Relaxed structures from a DFT study of interstitial H in amorphous In-Zn oxide (In:Zn = 1:5)

They can include metastable forms and reference structures, such as a clean host or a free molecule. Learned potentials proposed many of the starting structures, and made any amorphous part.

A periodic cell (HIn12O78Zn60, charge +1), relaxed in r2SCAN:
151
Lattice="12.1805 0 0 0 12.1805 0 0 0 12.1805" pbc="T T T"
O 9.454 1.409 0.284
O 4.808 10.543 0.28
Zn 1.095 11.848 0.387
Zn 5.006 2.711 0.803
O 0.957 1.692 0.88
Zn 9.01 9.138 0.933
Zn 6.584 10.888 0.881
Zn 7.698 1.13 1.054
In 1.187 4.108 1.146
O 8.699 7.19 1.08
O 11.164 3.846 1.157
O 1.091 6.233 1.156
O 4.272 0.956 1.29
Zn 2.968 6.644 1.288
Zn 10.669 6.952 1.259
In 11.066 1.727 1.396
O 11.067 8.968 1.407
Zn 7.724 4.463 1.545
O 6.776 2.703 1.629
O 3.323 3.575 1.59
O 4.119 8.168 1.602
Zn 0.918 9.011 1.71
O 1.835 10.764 1.727
O 6.1 5.668 1.757
Zn 3.691 10.1 1.79
O 7.294 9.351 1.897
Zn 2.677 1.748 2.102
Zn 7.019 7.372 2.179
O 6.831 12.095 2.537
O 9.563 11.469 2.597
Zn 4.629 4.687 2.758
Zn 5.005 0.248 3.096
Zn 10.596 4.337 3.111
O 10.864 6.311 3.062
Zn 10.816 10.059 3.099
O 0.821 4.218 3.22
O 8.597 4.122 3.339
O 3.271 5.911 3.314
Zn 0.683 6.252 3.275
O 1.619 8.104 3.313
O 10.921 1.946 3.443
Zn 7.069 2.507 3.522
Zn 3.683 7.81 3.546
In 7.901 10.524 3.599
O 3.94 10.809 3.584
O 1.939 1.084 3.723
Zn 1.917 11.24 3.659
Zn 9.67 0.581 4.042
O 5.76 3.88 4.141
O 7.455 6.938 4.073
Zn 9.457 7.124 4.11
O 9.437 9.104 4.2
O 0.206 10.36 4.15
In 0.533 2.615 4.491
Zn 7.258 5.092 4.541
O 4.879 0.933 4.946
O 8.016 1.583 4.918
Zn 2.551 5.177 5.021
O 11.074 4.003 5.234
O 4.552 8.266 5.165
Zn 6.516 8.049 5.35
In 0.957 8.536 5.266
O 6.774 10.085 5.303
Zn 4.752 10.307 5.276
O 0.915 6.33 5.366
O 2.617 3.201 5.578
O 10.023 11.725 5.6
In 2.886 0.962 5.701
In 9.331 3.031 5.668
Zn 4.668 3.508 5.671
O 2.087 11.166 5.844
O 9.938 6.94 6.039
In 12.097 11.473 5.995
O 0.471 1.365 6.14
Zn 9.792 9.034 6.112
Zn 6.384 0.969 6.174
O 4.077 5.343 6.333
O 7.99 4.494 6.369
In 11.576 5.554 6.571
O 11.724 9.28 6.6
Zn 3.842 7.275 6.706
O 2.179 8.301 7.005
O 5.573 2.561 7.141
O 7.052 7.614 7.142
Zn 2.854 10.143 7.347
Zn 6.901 10.253 7.322
O 4.732 10.493 7.272
In 9.327 0.007 7.518
O 9.915 2.156 7.505
In 8.55 6.242 7.539
Zn 2.36 3.298 7.569
O 7.233 0.051 7.657
Zn 11.898 2.243 7.732
O 2.879 1.281 7.784
Zn 7.094 3.502 7.84
O 0.586 4.093 7.8
O 9.103 9.923 7.793
O 11.418 11.719 8.036
Zn 4.793 5.042 8.173
O 10.43 5.657 8.372
Zn 11.056 9.88 8.37
O 4.399 6.934 8.572
Zn 1.03 8.306 8.598
Zn 4.548 1.8 8.681
Zn 1.831 0.137 8.94
O 6.707 5.219 8.874
O 1.677 10.374 8.904
O 3.676 3.669 8.994
In 6.308 7.536 9.142
O 6.64 9.647 9.242
H 10.493 4.448 9.342
Zn 4.902 10.561 9.286
O 0.478 1.531 9.439
Zn 9.462 2.343 9.531
O 7.524 2.512 9.483
Zn 0.689 4.693 9.628
O 9.382 0.384 9.698
O 1.343 6.609 9.692
O 8.548 7.38 9.656
O 11.553 8.639 9.67
Zn 8.533 9.434 9.681
Zn 7.069 0.558 9.8
Zn 10.512 7.014 9.786
Zn 11.381 0.14 9.901
O 5.059 0.32 9.858
O 10.707 3.744 10.04
Zn 3.209 7.24 10.041
O 3.86 9.117 10.315
Zn 6.98 4.024 10.556
Zn 3.444 4.288 10.829
Zn 2.213 10.05 10.76
O 2.364 0.044 11.04
Zn 1.368 1.918 11.082
O 1.551 3.852 11.195
O 6.217 7.334 11.293
O 9.386 9.865 11.359
O 5.269 3.879 11.472
Zn 8.143 6.723 11.485
Zn 0.722 6.987 11.533
Zn 11.413 9.587 11.541
O 3.53 6.125 11.632
O 10.995 6.368 11.572
Zn 9.32 11.829 11.596
Zn 4.269 0.08 11.668
O 11.596 11.579 11.652
O 7.294 12.091 11.713
Zn 10.225 4.509 11.793
O 8.266 4.753 11.845
Zn 4.943 8.668 11.933
O 1.125 8.895 11.895
Zn 5.397 5.771 12.148

A periodic cell (HIn12O78Zn60, charge +1), relaxed in HSE06:
151
Lattice="12.1805 0 0 0 12.1805 0 0 0 12.1805" pbc="T T T"
O 9.467 1.384 0.323
O 4.809 10.54 0.286
Zn 1.082 11.853 0.387
Zn 5.009 2.713 0.826
O 0.941 1.696 0.876
Zn 9.014 9.135 0.927
Zn 6.578 10.89 0.888
Zn 7.707 1.111 1.08
O 11.168 3.859 1.147
In 1.183 4.12 1.147
O 8.704 7.19 1.065
O 1.09 6.229 1.154
O 4.263 0.96 1.29
Zn 2.963 6.643 1.287
Zn 10.668 6.959 1.259
In 11.07 1.763 1.4
O 11.062 8.972 1.417
Zn 7.709 4.458 1.536
O 6.781 2.69 1.64
O 3.316 3.586 1.591
O 4.097 8.175 1.604
Zn 0.906 9.022 1.714
O 1.823 10.77 1.729
O 6.094 5.672 1.753
Zn 3.679 10.107 1.788
O 7.301 9.345 1.892
Zn 2.669 1.758 2.093
Zn 7.044 7.361 2.182
O 6.822 12.075 2.547
O 9.537 11.454 2.628
Zn 4.63 4.705 2.771
Zn 5 0.24 3.101
Zn 10.597 4.339 3.118
O 10.866 6.308 3.06
Zn 10.806 10.061 3.118
O 0.805 4.2 3.215
O 8.597 4.133 3.327
O 3.254 5.91 3.32
Zn 0.681 6.247 3.274
O 1.604 8.107 3.324
O 10.927 1.943 3.436
Zn 7.087 2.548 3.533
Zn 3.666 7.808 3.547
In 7.891 10.502 3.591
O 3.934 10.802 3.587
O 1.941 1.092 3.722
Zn 1.912 11.246 3.662
Zn 9.672 0.582 4.046
O 7.467 6.936 4.075
Zn 9.469 7.127 4.12
O 5.764 3.903 4.154
O 9.431 9.102 4.21
O 0.205 10.359 4.162
In 0.528 2.601 4.481
Zn 7.282 5.094 4.552
O 4.875 0.941 4.947
O 8.033 1.608 4.921
Zn 2.539 5.172 5.03
O 11.068 3.99 5.244
O 4.563 8.247 5.158
In 0.94 8.528 5.264
O 6.78 10.073 5.296
Zn 4.761 10.281 5.267
O 0.901 6.326 5.37
Zn 6.526 8.04 5.357
O 2.622 3.193 5.569
O 10.041 11.745 5.614
In 2.891 0.969 5.691
In 9.34 3.025 5.699
Zn 4.668 3.515 5.674
O 2.079 11.195 5.841
O 9.957 6.935 6.043
In 12.101 11.481 5.997
O 0.465 1.373 6.13
Zn 9.8 9.037 6.114
Zn 6.391 0.986 6.167
O 8.016 4.493 6.384
O 4.048 5.337 6.35
In 11.577 5.538 6.565
O 11.73 9.283 6.592
Zn 3.84 7.276 6.705
O 2.174 8.306 6.98
O 5.575 2.569 7.141
O 7.065 7.569 7.139
Zn 2.842 10.149 7.321
Zn 6.892 10.277 7.316
O 4.725 10.488 7.263
In 9.337 -0.001 7.523
O 9.92 2.144 7.51
In 8.578 6.242 7.533
O 7.251 0.056 7.642
Zn 2.367 3.291 7.558
Zn 11.905 2.241 7.73
O 2.882 1.278 7.77
Zn 7.083 3.518 7.848
O 0.596 4.094 7.799
O 9.111 9.926 7.793
O 11.425 11.719 8.032
Zn 4.771 5.049 8.188
O 10.445 5.655 8.36
Zn 11.059 9.881 8.356
O 4.411 6.947 8.569
Zn 1.04 8.318 8.591
Zn 4.543 1.797 8.673
Zn 1.836 0.142 8.941
O 6.686 5.211 8.886
O 1.689 10.376 8.894
O 3.663 3.667 9.005
In 6.322 7.516 9.129
O 6.638 9.622 9.217
H 10.501 4.435 9.341
Zn 4.905 10.545 9.277
O 0.482 1.53 9.438
Zn 9.445 2.34 9.515
O 7.513 2.51 9.483
Zn 0.738 4.717 9.612
O 8.553 7.365 9.645
O 9.387 0.383 9.696
O 1.36 6.628 9.693
O 11.555 8.641 9.657
Zn 8.527 9.42 9.673
Zn 7.065 0.563 9.816
Zn 10.52 7.014 9.777
Zn 11.38 0.147 9.894
O 5.058 0.312 9.856
O 10.685 3.735 10.037
Zn 3.231 7.243 10.046
O 3.855 9.123 10.323
Zn 6.973 4.016 10.559
Zn 2.209 10.055 10.755
Zn 3.449 4.28 10.851
O 2.356 0.041 11.044
Zn 1.352 1.927 11.083
O 1.55 3.858 11.202
O 6.214 7.334 11.276
O 9.379 9.859 11.351
O 5.27 3.874 11.487
Zn 8.134 6.716 11.478
Zn 0.72 7.001 11.531
Zn 11.406 9.588 11.533
O 3.534 6.126 11.635
O 10.999 6.374 11.566
O 11.597 11.571 11.636
Zn 9.325 11.829 11.592
Zn 4.26 0.069 11.669
O 7.303 12.09 11.723
Zn 10.227 4.519 11.779
O 8.264 4.751 11.841
Zn 4.933 8.664 11.937
O 1.118 8.903 11.895
Zn 5.4 5.773 12.142

A periodic cell (HIn12O78Zn60, charge -1), relaxed in r2SCAN:
151
Lattice="12.1805 0 0 0 12.1805 0 0 0 12.1805" pbc="T T T"
Zn 1.164 12.009 0.24
O 4.906 10.534 0.317
O 9.345 1.454 0.366
O 0.877 1.812 0.739
Zn 4.93 2.697 0.726
Zn 6.683 10.878 0.892
Zn 8.967 9.127 1.008
Zn 7.586 1.174 1.091
O 8.683 7.172 1.077
O 11.122 3.887 1.233
In 1.161 4.153 1.168
O 1.052 6.279 1.206
Zn 10.658 6.942 1.244
O 4.236 0.943 1.276
Zn 2.958 6.65 1.315
In 11.03 1.727 1.364
O 11.031 8.958 1.442
Zn 7.69 4.456 1.491
O 6.659 2.746 1.631
O 3.285 3.583 1.561
O 4.093 8.201 1.565
O 1.781 10.838 1.639
O 6.08 5.666 1.743
Zn 0.897 9.069 1.661
Zn 3.618 10.131 1.683
Zn 2.629 1.754 2.025
O 7.262 9.329 1.993
Zn 6.997 7.353 2.186
O 9.519 11.417 2.618
O 6.81 12.099 2.565
Zn 4.598 4.67 2.718
Zn 4.955 0.171 3.061
Zn 10.475 4.35 3.112
O 10.813 6.318 3.077
Zn 10.771 10.02 3.142
O 8.509 4.116 3.273
O 0.934 4.255 3.28
O 3.315 5.967 3.299
Zn 0.629 6.301 3.264
O 1.629 8.153 3.262
O 10.941 1.895 3.405
Zn 7.029 2.526 3.512
Zn 3.72 7.891 3.51
O 3.872 10.736 3.519
Zn 1.899 11.255 3.588
O 1.941 1.092 3.672
In 7.896 10.521 3.669
Zn 9.634 0.595 4.002
O 5.669 3.847 4.131
O 7.43 6.931 4.076
O 0.194 10.387 4.106
Zn 9.425 7.128 4.17
O 9.447 9.09 4.321
In 0.514 2.605 4.446
Zn 7.184 5.08 4.496
O 7.972 1.565 4.877
Zn 2.506 5.16 4.937
O 4.831 0.609 5.016
O 4.595 8.329 5.126
O 10.975 3.962 5.155
In 1.009 8.593 5.206
O 0.892 6.355 5.316
O 6.742 10.118 5.333
Zn 4.731 10.431 5.288
Zn 6.555 8.098 5.365
O 2.622 3.172 5.582
O 10.015 11.796 5.578
In 2.831 0.93 5.72
In 9.269 2.968 5.748
Zn 4.626 3.587 5.716
O 2.069 11.096 5.838
In 12.058 11.463 5.954
O 0.503 1.326 6.07
O 9.879 6.836 6.101
Zn 6.363 0.934 6.164
O 7.818 4.382 6.257
O 3.985 5.374 6.344
Zn 9.838 8.946 6.279
In 11.542 5.498 6.477
O 11.776 9.26 6.58
Zn 3.984 7.321 6.655
O 2.238 8.248 6.922
O 5.516 2.521 7.095
O 7.036 7.473 7.115
O 4.712 10.418 7.316
Zn 2.827 10.105 7.401
Zn 6.946 10.267 7.361
O 9.945 2.074 7.502
Zn 2.298 3.292 7.583
In 8.474 6.062 7.57
In 9.346 12.069 7.553
O 7.239 0.096 7.667
Zn 11.926 2.099 7.711
O 0.495 3.977 7.726
O 8.944 9.922 7.683
O 2.852 1.273 7.799
Zn 7.011 3.476 7.833
O 11.414 11.657 8.005
Zn 4.712 5.101 8.21
Zn 1.111 7.42 8.18
H 9.566 4.85 8.288
O 11.646 6.411 8.362
Zn 11.985 9.831 8.45
O 4.439 7.015 8.554
Zn 4.513 1.831 8.676
O 6.596 5.178 8.875
O 1.635 10.411 8.896
O 3.623 3.685 8.981
In 6.37 7.595 9.136
Zn 1.998 0.193 9.166
O 6.729 9.664 9.297
Zn 4.976 10.565 9.302
O 0.483 1.41 9.425
Zn 9.546 2.452 9.483
O 7.591 2.554 9.452
Zn 0.274 4.851 9.515
O 8.578 7.313 9.626
Zn 8.818 9.444 9.625
O 9.372 0.42 9.708
O 5.077 0.355 9.815
Zn 7.092 0.614 9.753
O 1.575 6.597 9.829
Zn 10.548 7.17 9.764
O 10.969 9.051 9.816
Zn 11.339 0.034 9.877
Zn 3.344 7.304 10.117
O 10.966 3.489 10.302
O 3.93 9.157 10.35
Zn 6.939 4.019 10.529
Zn 2.198 9.944 10.749
Zn 3.297 4.341 10.798
Zn 0.44 2.476 10.958
O 2.511 11.926 11.034
O 1.4 4.118 11.197
O 6.239 7.308 11.284
O 5.199 3.86 11.406
O 10.982 6.378 11.534
Zn 8.172 6.719 11.461
Zn 0.73 6.967 11.538
O 9.149 10.002 11.52
Zn 4.37 0.035 11.648
Zn 9.197 11.93 11.601
O 7.148 0.041 11.723
O 3.562 6.127 11.696
Zn 11.28 9.714 11.651
O 11.552 11.696 11.718
Zn 10.218 4.503 11.767
O 8.254 4.738 11.811
O 1.013 8.891 11.859
Zn 5.029 8.676 11.96
Zn 5.408 5.731 12.117

A periodic cell (HIn12O78Zn60, charge -1), relaxed in HSE06:
151
Lattice="12.1805 0 0 0 12.1805 0 0 0 12.1805" pbc="T T T"
Zn 1.148 12.002 0.244
O 4.897 10.53 0.322
O 9.367 1.425 0.402
O 0.855 1.81 0.74
Zn 4.933 2.707 0.747
Zn 6.666 10.884 0.898
Zn 8.972 9.131 1.001
Zn 7.596 1.158 1.103
O 8.691 7.177 1.064
O 11.119 3.902 1.224
In 1.156 4.16 1.163
O 1.052 6.274 1.204
Zn 10.663 6.953 1.247
O 4.229 0.95 1.274
Zn 2.949 6.655 1.306
In 11.03 1.772 1.383
Zn 7.675 4.452 1.484
O 11.03 8.965 1.452
O 6.668 2.732 1.637
O 3.277 3.593 1.565
O 4.072 8.207 1.573
O 6.072 5.67 1.739
Zn 0.888 9.079 1.665
Zn 3.621 10.139 1.703
O 1.78 10.84 1.65
Zn 2.623 1.763 2.019
O 7.267 9.325 1.983
Zn 7.025 7.342 2.185
O 9.493 11.4 2.647
O 6.803 12.082 2.572
Zn 4.595 4.686 2.731
Zn 4.954 0.185 3.074
Zn 10.487 4.364 3.119
O 10.822 6.326 3.08
Zn 10.762 10.021 3.163
O 8.517 4.131 3.259
O 0.893 4.229 3.26
O 3.285 5.955 3.306
Zn 0.641 6.287 3.264
O 1.615 8.153 3.277
O 10.943 1.889 3.411
Zn 7.042 2.56 3.521
Zn 3.697 7.873 3.513
O 3.877 10.748 3.539
Zn 1.895 11.263 3.598
O 1.94 1.102 3.672
In 7.879 10.497 3.657
Zn 9.629 0.59 4.006
O 5.678 3.871 4.137
O 7.444 6.93 4.075
O 0.193 10.38 4.12
Zn 9.438 7.132 4.184
O 9.438 9.089 4.334
In 0.511 2.594 4.439
Zn 7.208 5.082 4.502
O 7.99 1.588 4.876
O 4.826 0.694 5.002
Zn 2.509 5.161 4.969
O 4.604 8.298 5.117
O 10.972 3.954 5.167
In 0.985 8.579 5.206
O 0.884 6.343 5.324
O 6.743 10.106 5.324
Zn 4.731 10.381 5.286
Zn 6.563 8.083 5.368
O 2.627 3.174 5.579
O 10.034 11.816 5.59
In 2.833 0.94 5.714
Zn 4.633 3.571 5.714
In 9.28 2.966 5.762
O 2.061 11.125 5.831
In 12.063 11.472 5.952
O 0.506 1.333 6.06
O 9.888 6.826 6.112
Zn 6.364 0.95 6.161
O 7.844 4.381 6.263
Zn 9.846 8.952 6.284
O 3.989 5.365 6.354
In 11.541 5.484 6.474
O 11.783 9.259 6.579
Zn 3.981 7.315 6.66
O 2.229 8.242 6.901
O 5.53 2.534 7.109
O 7.047 7.457 7.118
O 4.69 10.419 7.301
Zn 2.802 10.107 7.378
Zn 6.96 10.277 7.353
O 9.948 2.076 7.504
Zn 2.31 3.287 7.582
In 8.482 6.062 7.567
In 9.353 12.073 7.552
O 7.252 0.096 7.651
Zn 11.931 2.099 7.704
O 0.505 3.973 7.719
O 8.956 9.935 7.684
O 2.857 1.272 7.79
Zn 7.025 3.486 7.841
O 11.418 11.671 7.991
Zn 4.713 5.099 8.216
Zn 1.114 7.393 8.161
H 9.553 4.854 8.312
O 11.648 6.391 8.349
Zn 11.977 9.852 8.444
O 4.453 7.017 8.553
Zn 4.514 1.827 8.672
O 6.597 5.178 8.878
O 1.632 10.419 8.886
O 3.624 3.686 8.989
In 6.377 7.586 9.129
Zn 1.99 0.199 9.163
O 6.722 9.646 9.269
Zn 4.976 10.553 9.283
O 0.482 1.419 9.426
Zn 9.543 2.449 9.477
O 7.59 2.551 9.46
Zn 0.269 4.84 9.505
O 8.579 7.313 9.621
Zn 8.82 9.433 9.619
O 9.376 0.419 9.702
O 5.079 0.346 9.817
Zn 7.094 0.613 9.764
O 1.576 6.599 9.819
Zn 10.551 7.162 9.751
O 10.985 9.034 9.803
Zn 11.339 0.046 9.866
Zn 3.346 7.303 10.106
O 10.961 3.491 10.3
O 3.92 9.157 10.347
Zn 6.935 4.015 10.53
Zn 2.19 9.95 10.736
Zn 3.296 4.338 10.809
Zn 0.431 2.48 10.962
O 2.495 11.927 11.036
O 1.399 4.114 11.207
O 6.232 7.312 11.272
O 5.199 3.863 11.418
O 10.986 6.383 11.528
Zn 8.161 6.718 11.456
Zn 0.731 6.971 11.531
O 9.16 9.991 11.509
Zn 4.348 0.023 11.648
Zn 11.282 9.702 11.637
Zn 9.216 11.924 11.598
O 7.173 0.031 11.73
O 3.56 6.134 11.692
O 11.557 11.674 11.691
Zn 10.217 4.517 11.755
O 8.25 4.741 11.808
O 1.018 8.89 11.863
Zn 5.003 8.672 11.959
Zn 5.403 5.738 12.112

A periodic cell (HIn12O78Zn60, charge +1), relaxed in r2SCAN:
151
Lattice="12.1805 0 0 0 12.1805 0 0 0 12.1805" pbc="T T T"
Zn 1.095 12.075 0.225
O 4.862 10.537 0.297
O 9.46 1.379 0.358
O 0.865 1.866 0.719
Zn 5.016 2.707 0.804
Zn 9 9.113 0.954
Zn 6.601 10.828 0.967
O 8.692 7.149 1.093
Zn 7.738 1.054 1.171
In 1.189 4.187 1.212
O 1.053 6.301 1.24
O 4.242 0.967 1.266
O 11.138 3.961 1.283
Zn 2.95 6.692 1.338
Zn 10.669 6.952 1.302
In 11.057 1.834 1.422
O 11.027 8.961 1.438
Zn 7.715 4.482 1.493
O 6.799 2.691 1.567
O 3.326 3.611 1.557
O 4.086 8.23 1.599
Zn 3.544 10.146 1.648
O 1.718 10.874 1.606
O 6.096 5.667 1.748
Zn 0.876 9.076 1.681
Zn 2.617 1.779 1.989
O 7.312 9.301 1.973
Zn 7.042 7.333 2.228
O 9.496 11.41 2.612
O 6.791 12.069 2.608
Zn 4.616 4.722 2.752
Zn 4.914 0.157 3.009
O 10.836 6.361 3.143
Zn 10.772 10.019 3.123
Zn 10.488 4.414 3.157
O 8.525 4.179 3.314
O 0.997 4.299 3.332
O 3.337 6.021 3.314
Zn 0.651 6.351 3.309
O 1.607 8.197 3.308
O 10.918 1.947 3.463
Zn 7.098 2.588 3.451
O 3.814 10.738 3.485
O 1.905 1.127 3.639
Zn 3.689 7.964 3.552
Zn 1.842 11.277 3.555
In 7.879 10.495 3.669
Zn 9.673 0.564 3.994
O 5.721 3.85 4.132
O 7.425 6.931 4.141
O 0.156 10.428 4.129
Zn 9.419 7.111 4.219
O 9.417 9.08 4.291
In 0.518 2.642 4.465
Zn 7.199 5.085 4.585
O 8.036 1.62 4.819
Zn 2.525 5.161 4.926
O 4.822 0.558 4.97
O 11.024 4.02 5.188
O 4.517 8.421 5.207
In 0.998 8.641 5.269
Zn 4.717 10.511 5.259
O 0.937 6.401 5.375
Zn 6.448 8.075 5.386
O 6.719 10.106 5.354
In 2.818 0.949 5.649
O 2.675 3.154 5.584
O 9.979 11.796 5.608
In 9.329 2.999 5.719
Zn 4.656 3.574 5.707
O 2.043 11.158 5.808
Zn 6.475 0.981 5.9
In 12.052 11.504 5.981
O 0.491 1.389 6.114
O 9.943 6.855 6.187
Zn 9.768 8.989 6.189
O 4.064 5.402 6.273
O 7.926 4.407 6.397
In 11.627 5.526 6.532
O 11.699 9.305 6.579
Zn 3.792 7.322 6.666
O 5.527 2.421 7.03
O 2.201 8.413 6.995
O 7.052 7.531 7.121
Zn 6.88 10.331 7.333
Zn 2.839 10.266 7.379
O 4.68 10.865 7.406
In 9.273 0.031 7.538
O 7.175 0.12 7.517
O 9.92 2.173 7.546
Zn 2.444 3.133 7.577
In 8.481 6.117 7.581
Zn 11.906 2.238 7.723
O 0.602 4.089 7.708
O 2.969 1.212 7.788
O 9.073 9.94 7.797
Zn 6.947 3.379 7.866
O 11.355 11.747 8.001
Zn 4.877 0.781 8.074
Zn 4.681 5.12 8.165
Zn 11.045 9.908 8.353
O 10.447 5.485 8.472
O 4.397 7.037 8.529
Zn 1.056 8.458 8.609
O 6.612 5.153 8.843
O 1.642 10.406 8.928
O 3.217 4.185 9.012
H 10.604 4.668 9.032
In 6.319 7.51 9.117
Zn 1.993 0.226 9.173
O 6.668 9.602 9.179
Zn 1.348 4.962 9.276
O 0.51 1.507 9.396
Zn 4.926 10.428 9.445
O 7.516 2.487 9.515
Zn 9.448 2.33 9.618
O 8.56 7.294 9.602
O 11.489 8.638 9.63
O 9.307 0.338 9.716
O 1.402 6.823 9.677
Zn 8.554 9.403 9.671
Zn 11.397 0.105 9.845
Zn 10.521 7.001 9.829
O 5.217 0.164 9.9
Zn 7.148 0.578 10.026
Zn 3.281 7.255 10.077
O 10.781 3.469 10.296
O 3.874 9.093 10.402
Zn 6.944 4.011 10.547
Zn 0.336 2.699 10.845
Zn 2.195 10.008 10.809
Zn 3.389 4.242 10.98
O 2.481 11.977 11.04
O 1.441 4.201 11.233
O 6.236 7.326 11.268
O 9.381 9.794 11.363
O 5.232 3.875 11.456
Zn 8.148 6.722 11.484
Zn 0.731 6.907 11.543
Zn 11.412 9.558 11.52
O 10.98 6.377 11.605
O 11.566 11.561 11.591
Zn 4.312 0.058 11.66
O 3.529 6.164 11.69
Zn 9.409 11.788 11.652
Zn 10.222 4.526 11.802
O 8.25 4.753 11.803
O 7.386 12.009 11.843
O 1.075 8.84 11.891
Zn 4.977 8.638 12.006
Zn 5.388 5.777 12.142

A periodic cell (HIn12O78Zn60, charge +1), relaxed in HSE06:
151
Lattice="12.1805 0 0 0 12.1805 0 0 0 12.1805" pbc="T T T"
Zn 1.087 12.07 0.228
O 4.859 10.53 0.307
O 9.474 1.352 0.39
O 0.855 1.863 0.727
Zn 5.014 2.712 0.818
Zn 9.01 9.107 0.949
Zn 6.596 10.832 0.969
O 8.698 7.148 1.082
Zn 7.74 1.045 1.18
In 1.179 4.189 1.207
O 1.051 6.292 1.236
O 4.236 0.973 1.265
O 11.134 3.964 1.265
Zn 2.94 6.691 1.338
Zn 10.672 6.956 1.304
In 11.06 1.856 1.423
Zn 7.7 4.478 1.486
O 11.024 8.965 1.453
O 6.799 2.682 1.576
O 3.318 3.622 1.558
O 4.07 8.228 1.607
O 1.718 10.873 1.615
O 6.088 5.671 1.746
Zn 0.865 9.085 1.684
Zn 3.547 10.146 1.666
Zn 2.612 1.789 1.985
O 7.319 9.297 1.962
Zn 7.064 7.324 2.229
O 9.481 11.398 2.643
O 6.787 12.052 2.612
Zn 4.612 4.737 2.765
Zn 4.915 0.163 3.014
O 10.84 6.354 3.143
Zn 10.766 10.021 3.147
Zn 10.498 4.409 3.158
O 8.529 4.191 3.303
O 0.956 4.272 3.314
O 3.31 6.01 3.328
Zn 0.657 6.334 3.309
O 1.593 8.193 3.32
O 10.922 1.943 3.453
Zn 7.112 2.621 3.459
O 3.818 10.745 3.496
O 1.913 1.135 3.644
Zn 3.671 7.95 3.559
Zn 1.843 11.283 3.563
In 7.87 10.475 3.654
Zn 9.676 0.565 4.001
O 5.728 3.87 4.141
O 7.436 6.931 4.141
O 0.161 10.422 4.145
Zn 9.432 7.112 4.226
O 9.409 9.077 4.301
In 0.511 2.625 4.452
Zn 7.221 5.087 4.59
O 8.048 1.64 4.822
O 4.822 0.584 4.97
Zn 2.523 5.163 4.96
O 11.014 4.001 5.199
O 4.53 8.409 5.2
In 0.98 8.624 5.266
O 6.728 10.102 5.343
Zn 4.728 10.504 5.254
O 0.923 6.388 5.383
Zn 6.461 8.072 5.39
In 2.824 0.962 5.645
O 2.685 3.156 5.586
O 10.008 11.819 5.62
In 9.33 2.994 5.74
Zn 4.663 3.572 5.71
O 2.041 11.191 5.806
Zn 6.483 0.987 5.899
In 12.064 11.51 5.985
O 0.492 1.398 6.105
O 9.953 6.844 6.191
Zn 9.777 8.988 6.191
O 4.062 5.399 6.287
O 7.947 4.408 6.41
In 11.619 5.505 6.524
O 11.707 9.301 6.575
Zn 3.802 7.33 6.668
O 5.533 2.421 7.037
O 2.199 8.417 6.968
O 7.059 7.504 7.122
Zn 6.885 10.346 7.327
Zn 2.828 10.273 7.357
O 4.677 10.865 7.395
In 9.29 0.025 7.539
O 7.203 0.119 7.499
O 9.922 2.164 7.547
Zn 2.443 3.135 7.577
In 8.494 6.117 7.579
Zn 11.911 2.238 7.716
O 0.601 4.097 7.707
O 2.963 1.213 7.782
O 9.083 9.943 7.797
Zn 6.946 3.385 7.873
O 11.367 11.745 7.997
Zn 4.865 0.781 8.076
Zn 4.673 5.132 8.174
Zn 11.049 9.909 8.34
O 10.447 5.482 8.463
O 4.409 7.05 8.531
Zn 1.062 8.461 8.597
O 6.604 5.147 8.845
O 1.653 10.404 8.918
O 3.213 4.188 9.018
H 10.597 4.671 9.026
In 6.329 7.499 9.11
Zn 1.987 0.229 9.175
O 6.668 9.583 9.159
Zn 1.357 4.971 9.273
O 0.507 1.513 9.397
Zn 4.936 10.419 9.431
O 7.513 2.486 9.52
Zn 9.443 2.33 9.601
O 8.559 7.284 9.594
O 11.491 8.638 9.617
O 9.318 0.34 9.711
O 1.411 6.832 9.671
Zn 8.55 9.391 9.664
Zn 11.393 0.117 9.84
Zn 10.523 7.004 9.82
O 5.215 0.157 9.897
Zn 7.142 0.587 10.04
Zn 3.289 7.26 10.077
O 10.769 3.475 10.287
O 3.873 9.099 10.402
Zn 6.932 4.006 10.547
Zn 0.324 2.712 10.838
Zn 2.193 10.009 10.802
Zn 3.385 4.25 10.987
O 2.471 11.975 11.042
O 1.436 4.2 11.239
O 6.229 7.324 11.256
O 9.377 9.789 11.357
O 5.226 3.874 11.464
Zn 8.136 6.716 11.481
Zn 0.728 6.916 11.539
Zn 11.41 9.559 11.509
O 10.978 6.386 11.598
O 11.57 11.553 11.577
Zn 9.412 11.786 11.645
Zn 4.299 0.041 11.663
O 3.528 6.17 11.692
Zn 10.217 4.538 11.789
O 8.242 4.752 11.799
O 7.39 12.01 11.845
O 1.071 8.844 11.892
Zn 4.957 8.632 12.008
Zn 5.384 5.778 12.139
